Relaxed surfaces of MgBi2Te4 (C2/m)

Miller indices refer to the conventional cell with roughly a = 14.3 Å, b = 4.3 Å, c = 23.1 Å, beta = 104.4°. A slab's termination, or an adsorbate's site, needn't be the most stable one. Unless it was free, the lattice is the bulk crystal's, which may come from another functional.

A (001) slab (6 Bi, 3 Mg and 12 Te atoms), relaxed in r2SCAN+rVV10 with the first 11 atoms held:
21
Lattice="4.3424 0 0 -2.1712 7.1742 0 0 0 34.8249" pbc="T T F"
Bi 2.171 1.263 11.921
Te 0 3.269 12.567
Te 2.171 6.719 14.575
Bi 0 4.828 15.492
Te 2.171 2.547 16.429
Mg 0 0.686 17.261
Te 0 6.055 18.226
Bi 2.171 3.755 19.188
Te 0 1.844 20.067
Te 2.171 5.33 22.102
Bi 0 3.419 22.982
Te 0 5.317 7.151
Bi 0 0.038 7.967
Te 2.171 2.347 9.203
Mg 0 4.269 9.84
Te 2.171 6.231 10.677
Te 2.171 1.108 24.019
Mg 2.171 6.387 24.965
Te 0 4.581 25.724
Bi 2.171 2.191 26.717
Te 0 0.356 27.625

A (001) slab (6 Bi, 3 Mg and 12 Te atoms), relaxed in r2SCAN+rVV10:
21
Lattice="4.3424 0 0 -2.1712 7.1742 0 0 0 34.7971" pbc="T T F"
Te 0 6.844 7.245
Bi 2.171 4.984 8.094
Te 0 2.588 9.087
Mg 2.171 0.792 9.93
Te 2.171 6.024 10.803
Bi 0 3.737 11.808
Te 2.171 1.827 12.69
Te 0 5.372 14.724
Bi 0 0.203 15.384
Te 2.171 2.355 16.693
Mg 0 4.321 17.399
Te 2.171 6.287 18.104
Bi 2.171 1.265 19.413
Te 0 3.271 20.073
Te 2.171 6.816 22.107
Bi 0 4.906 22.989
Te 2.171 2.619 23.994
Mg 0 0.676 24.868
Te 0 6.055 25.71
Bi 2.171 3.658 26.704
Te 0 1.799 27.552
